Relaxed point defects in ZnTe4Cd3 (P3m1)

Each is one defect in a periodic cell, named by the atoms that it adds and removes. Nearby atoms may have rearranged, and its site needn't be the most stable one. Unless it was free, the lattice is the bulk crystal's, which may come from another functional.

One interstitial H atom (Cd21HTe28Zn7, charge +1), loosely relaxed in HSE06:
57
Lattice="-9.0332 -7.823 0 -11.2915 3.9115 0 0 0 -14.9346" pbc="T T T"
Zn -11.251 -1.354 -14.889
Zn -2.226 -1.243 -14.875
Zn -13.644 -5.264 -14.84
Zn -9.254 -5.118 -14.833
Zn -6.778 -1.326 -14.849
Zn -9.08 2.361 -14.832
Zn -15.13 -0.925 -14.677
Te -13.566 -5.204 -12.219
Te -9.055 -5.188 -12.226
Te -15.806 -1.3 -12.222
Te -11.29 -1.311 -12.248
Te -6.755 -1.317 -12.225
Te -2.242 -1.289 -12.242
Te -9.02 2.575 -12.227
Cd -18.116 -2.634 -11.254
Cd -11.305 -6.507 -11.206
Cd -13.535 -2.602 -11.187
Cd -9.026 -2.577 -11.194
Cd -4.488 -2.59 -11.194
Cd -11.294 1.294 -11.212
Cd -6.754 1.286 -11.189
Te -11.294 -6.506 -8.404
Te -18.056 -2.601 -8.439
Te -13.538 -2.598 -8.391
Te -9.023 -2.591 -8.396
Te -4.507 -2.595 -8.394
Te -11.3 1.31 -8.41
Te -6.766 1.306 -8.392
Cd -13.549 -5.211 -7.387
Cd -9.029 -5.211 -7.425
Cd -15.806 -1.299 -7.414
Cd -11.281 -1.294 -7.391
Cd -6.768 -1.302 -7.38
Cd -2.252 -1.29 -7.389
Cd -9.038 2.603 -7.424
Te -13.547 -5.198 -4.572
Te -9.039 -5.19 -4.604
Te -15.743 -1.264 -4.587
Te -11.244 -1.284 -4.58
Te -6.735 -1.294 -4.567
Te -2.197 -1.263 -4.574
Te -9.014 2.598 -4.604
Cd -18.016 -2.569 -3.771
Cd -11.288 -6.48 -3.561
Cd -13.494 -2.587 -3.599
Cd -8.992 -2.592 -3.574
Cd -4.449 -2.562 -3.603
Cd -11.257 1.314 -3.555
Cd -6.76 1.317 -3.568
H -19.911 -3.655 -1.618
Te -18.594 -2.898 -0.93
Te -13.481 -2.658 -0.762
Te -4.466 -2.52 -0.763
Te -11.398 -6.481 -0.737
Te -9.008 -2.599 -0.749
Te -11.342 1.233 -0.734
Te -6.804 1.259 -0.743

One interstitial H atom (Cd21HTe28Zn7, atomic moments summing to 0.5 μB), loosely relaxed in HSE06:
57
Lattice="-9.0332 -7.823 0 -11.2915 3.9115 0 0 0 -14.9346" pbc="T T T"
Zn -13.55 -5.207 -14.897
Zn -9.125 -5.125 -14.854
Zn -11.288 -1.323 -14.904
Zn -6.735 -1.309 -14.895
Zn -2.231 -1.282 -14.897
Zn -9.009 2.467 -14.853
Te -15.807 -1.302 -12.264
Te -13.553 -5.204 -12.243
Te -9.03 -5.205 -12.22
Te -11.299 -1.313 -12.246
Te -6.765 -1.308 -12.246
Te -2.253 -1.297 -12.246
Te -9.026 2.6 -12.22
Cd -11.299 -6.51 -11.226
Cd -18.046 -2.597 -11.224
Cd -13.562 -2.596 -11.215
Cd -9.034 -2.586 -11.218
Cd -4.506 -2.617 -11.227
Cd -11.296 1.294 -11.228
Cd -6.756 1.299 -11.218
Te -11.29 -6.508 -8.415
Te -18.059 -2.603 -8.408
Te -13.546 -2.598 -8.403
Te -9.031 -2.588 -8.408
Te -4.508 -2.603 -8.411
Te -11.301 1.309 -8.415
Te -6.759 1.31 -8.409
Cd -13.542 -5.208 -7.384
Cd -9.033 -5.205 -7.412
Cd -15.805 -1.299 -7.384
Cd -11.291 -1.297 -7.383
Cd -6.766 -1.303 -7.396
Cd -2.259 -1.293 -7.387
Cd -9.033 2.594 -7.413
Te -13.523 -5.211 -4.571
Te -9.024 -5.191 -4.599
Te -15.749 -1.266 -4.568
Te -11.271 -1.286 -4.57
Te -6.754 -1.291 -4.583
Te -2.229 -1.282 -4.574
Te -9.015 2.6 -4.599
Cd -18.02 -2.58 -3.685
Cd -9.009 -2.59 -3.558
Cd -6.753 1.32 -3.559
Cd -11.256 -6.502 -3.536
Cd -13.51 -2.607 -3.537
Cd -4.491 -2.56 -3.541
Cd -11.268 1.327 -3.537
H -19.787 -3.598 -1.461
Te -18.338 -2.762 -0.861
Te -11.315 -6.485 -0.722
Te -13.539 -2.612 -0.729
Te -9.006 -2.575 -0.738
Te -4.482 -2.572 -0.733
Te -11.292 1.269 -0.723
Te -6.753 1.291 -0.738
Zn -15.815 -1.305 -0.004

One interstitial H atom (Cd21HTe28Zn7, charge -1), relaxed in HSE06:
57
Lattice="-9.0332 -7.823 0 -11.2915 3.9115 0 0 0 -14.9346" pbc="T T T"
Zn -13.578 -5.149 -14.904
Zn -9.007 -6.173 -14.595
Zn -1.389 -0.785 -14.582
H -9.066 -7.783 -13.956
Te -15.857 -1.344 -12.27
Te -6.805 -1.263 -12.288
Te -11.356 -1.239 -12.27
Te -9.045 2.603 -12.285
Te -13.527 -5.205 -12.246
Te -9.052 -5.154 -12.18
Te -2.336 -1.296 -12.189
Cd -4.624 -2.657 -11.273
Cd -9.08 -2.487 -11.267
Cd -6.777 1.34 -11.256
Cd -11.27 -6.519 -11.172
Cd -18.116 -2.624 -11.219
Cd -13.572 -2.592 -11.246
Cd -11.326 1.369 -11.225
Te -11.31 -6.508 -8.36
Te -18.071 -2.619 -8.403
Te -13.565 -2.589 -8.429
Te -9.054 -2.601 -8.444
Te -4.538 -2.601 -8.448
Te -11.31 1.312 -8.405
Te -6.779 1.299 -8.435
Cd -13.586 -5.194 -7.397
Cd -9.03 -5.207 -7.393
Cd -15.822 -1.289 -7.4
Cd -11.3 -1.308 -7.395
Cd -6.796 -1.315 -7.405
Cd -2.287 -1.315 -7.378
Cd -9.034 2.585 -7.396
Te -13.575 -5.185 -4.595
Te -9.024 -5.141 -4.59
Te -15.809 -1.279 -4.595
Te -11.306 -1.3 -4.592
Te -6.803 -1.299 -4.599
Te -2.342 -1.322 -4.572
Te -9.041 2.6 -4.594
Cd -11.275 -6.502 -3.658
Cd -18.079 -2.593 -3.614
Cd -11.335 1.331 -3.606
Cd -13.562 -2.584 -3.533
Cd -6.772 1.304 -3.549
Cd -4.607 -2.621 -3.434
Cd -9.05 -2.53 -3.44
Te -11.385 -6.413 -0.86
Te -17.955 -2.721 -0.809
Te -11.177 1.273 -0.8
Te -9.084 -2.664 -0.681
Te -4.546 -2.586 -0.675
Te -13.578 -2.549 -0.726
Te -6.689 1.24 -0.744
Zn -6.843 -1.429 -0.048
Zn -11.241 -1.317 -0.009
Zn -15.866 -1.221 -0.013
Zn -8.913 2.51 -0.038
